Relaxed structures from a DFT study of As on Cu's site at the coherent twin boundary on (111) in Cu (Fm-3m)

They can include metastable forms and reference structures, such as a clean host or a free molecule. Learned potentials proposed many of the starting structures, and made any amorphous part.

A guest at one site (AsCu191), relaxed in r2SCAN:
192
Lattice="7.5852 -4.3793 0 0 8.7586 0 0 0 33.0426" pbc="T T T"
Cu 5.045 -2.913 2.083
Cu 1.281 -0.74 2.101
Cu 3.795 -0.729 2.071
Cu 6.319 -0.728 2.071
Cu 0 1.479 2.101
Cu 2.54 1.466 2.083
Cu 5.056 1.458 2.071
Cu 3.791 3.65 2.071
Cu 6.304 3.64 2.101
Cu 1.266 3.651 2.071
Cu 0 5.826 2.083
Cu 2.529 5.837 2.071
Cu 6.32 -3.649 4.148
Cu 2.533 -1.462 4.143
Cu 5.059 -1.458 4.139
Cu 1.265 0.73 4.148
Cu 3.793 0.727 4.139
Cu 6.318 0.731 4.139
Cu 0 2.924 4.143
Cu 2.527 2.921 4.139
Cu 5.053 2.917 4.143
Cu 1.267 5.11 4.139
Cu 3.792 5.107 4.139
Cu 0 7.298 4.148
Cu 3.795 -2.191 6.199
Cu 6.322 -2.189 6.204
Cu 0 0 6.212
Cu 2.528 -0.001 6.204
Cu 5.057 0 6.202
Cu 1.263 2.19 6.204
Cu 3.791 2.189 6.199
Cu 6.32 2.19 6.204
Cu 0 4.382 6.199
Cu 2.528 4.379 6.202
Cu 5.057 4.378 6.204
Cu 1.265 6.569 6.204
Cu 5.057 -2.92 8.269
Cu 1.265 -0.731 8.271
Cu 3.794 -0.731 8.267
Cu 6.321 -0.728 8.267
Cu 0 1.461 8.271
Cu 2.528 1.46 8.269
Cu 5.055 1.459 8.267
Cu 3.791 3.648 8.267
Cu 6.32 3.649 8.271
Cu 1.264 3.651 8.267
Cu 0 5.839 8.269
Cu 2.53 5.839 8.267
Cu 3.793 -2.19 10.334
Cu 6.32 -2.189 10.334
Cu 0 0 10.335
Cu 2.53 0 10.334
Cu 5.057 0 10.334
Cu 1.265 2.191 10.334
Cu 3.793 2.19 10.334
Cu 6.32 2.189 10.334
Cu 0 4.379 10.334
Cu 2.528 4.379 10.334
Cu 5.056 4.379 10.334
Cu 1.265 6.568 10.334
Cu 6.321 -3.649 12.394
Cu 2.529 -1.46 12.394
Cu 5.056 -1.46 12.395
Cu 1.264 0.73 12.394
Cu 3.793 0.73 12.395
Cu 6.321 0.729 12.395
Cu 0 2.92 12.394
Cu 2.529 2.92 12.395
Cu 5.056 2.919 12.394
Cu 1.264 5.109 12.395
Cu 3.792 5.11 12.395
Cu 0 7.298 12.394
Cu 5.056 -2.919 14.455
Cu 1.264 -0.73 14.454
Cu 3.792 -0.73 14.455
Cu 6.321 -0.73 14.455
Cu 0 1.46 14.454
Cu 2.529 1.46 14.455
Cu 5.057 1.46 14.455
Cu 1.264 3.649 14.455
Cu 3.793 3.649 14.455
Cu 6.321 3.649 14.454
Cu 0 5.838 14.455
Cu 2.529 5.839 14.455
Cu 3.793 -2.19 16.516
Cu 6.321 -2.19 16.516
Cu 0 0 16.516
Cu 2.528 0 16.516
Cu 5.057 0 16.516
Cu 1.264 2.189 16.516
Cu 3.793 2.19 16.516
Cu 6.321 2.19 16.516
Cu 0 4.379 16.516
Cu 2.528 4.379 16.516
Cu 5.057 4.379 16.516
Cu 1.264 6.569 16.516
Cu 6.321 -3.649 18.577
Cu 2.529 -1.46 18.577
Cu 5.057 -1.46 18.576
Cu 1.264 0.73 18.577
Cu 3.792 0.73 18.576
Cu 6.321 0.73 18.576
Cu 0 2.92 18.577
Cu 2.529 2.919 18.576
Cu 5.056 2.919 18.577
Cu 1.264 5.109 18.576
Cu 3.793 5.109 18.576
Cu 0 7.299 18.577
Cu 5.056 -2.919 20.637
Cu 1.264 -0.73 20.638
Cu 3.793 -0.73 20.637
Cu 6.321 -0.729 20.637
Cu 0 1.46 20.638
Cu 2.529 1.46 20.637
Cu 5.056 1.46 20.637
Cu 3.792 3.649 20.637
Cu 6.321 3.649 20.638
Cu 1.264 3.65 20.637
Cu 0 5.839 20.637
Cu 2.529 5.839 20.637
Cu 3.793 -2.19 22.697
Cu 6.32 -2.189 22.697
Cu 0 0 22.696
Cu 2.53 0 22.697
Cu 5.057 0 22.698
Cu 1.265 2.191 22.697
Cu 3.793 2.19 22.697
Cu 6.32 2.189 22.697
Cu 0 4.379 22.697
Cu 2.528 4.379 22.698
Cu 5.056 4.379 22.697
Cu 1.265 6.568 22.697
Cu 6.32 -3.649 24.76
Cu 2.528 -1.46 24.762
Cu 5.055 -1.459 24.764
Cu 1.265 0.731 24.76
Cu 3.794 0.731 24.764
Cu 6.321 0.728 24.764
Cu 0 2.919 24.762
Cu 2.53 2.92 24.764
Cu 5.057 2.92 24.762
Cu 1.264 5.108 24.764
Cu 3.791 5.11 24.764
Cu 0 7.298 24.76
Cu 3.791 -2.189 26.832
Cu 6.32 -2.19 26.827
Cu 0 0 26.819
Cu 2.528 0.001 26.827
Cu 5.057 0 26.83
Cu 1.265 2.189 26.827
Cu 3.795 2.191 26.832
Cu 6.322 2.189 26.827
Cu 0 4.377 26.832
Cu 2.528 4.379 26.83
Cu 5.057 4.38 26.827
Cu 1.263 6.569 26.827
Cu 5.053 -2.917 28.889
Cu 1.265 -0.73 28.883
Cu 3.793 -0.727 28.892
Cu 6.318 -0.731 28.892
Cu 0 1.46 28.883
Cu 2.533 1.462 28.889
Cu 5.059 1.458 28.892
Cu 1.267 3.649 28.892
Cu 6.32 3.649 28.883
Cu 3.792 3.652 28.892
Cu 0 5.834 28.889
Cu 2.527 5.837 28.892
Cu 6.304 -3.64 30.931
Cu 2.54 -1.466 30.948
Cu 1.281 0.74 30.931
Cu 0 2.933 30.948
Cu 5.045 2.913 30.948
Cu 0 7.279 30.931
Cu 5.056 -1.458 30.96
Cu 3.795 0.729 30.96
Cu 6.319 0.728 30.96
Cu 2.529 2.921 30.96
Cu 1.266 5.108 30.96
Cu 3.791 5.109 30.96
Cu 3.793 -2.19 33.037
Cu 6.305 -2.162 33.037
As 0 0 33.037
Cu 2.56 0 33.037
Cu 5.057 0 33.037
Cu 1.28 2.217 33.037
Cu 3.793 2.19 33.037
Cu 6.305 2.162 33.037
Cu 0 4.379 33.037
Cu 2.528 4.379 33.037
Cu 5.025 4.379 33.037
Cu 1.28 6.541 33.037
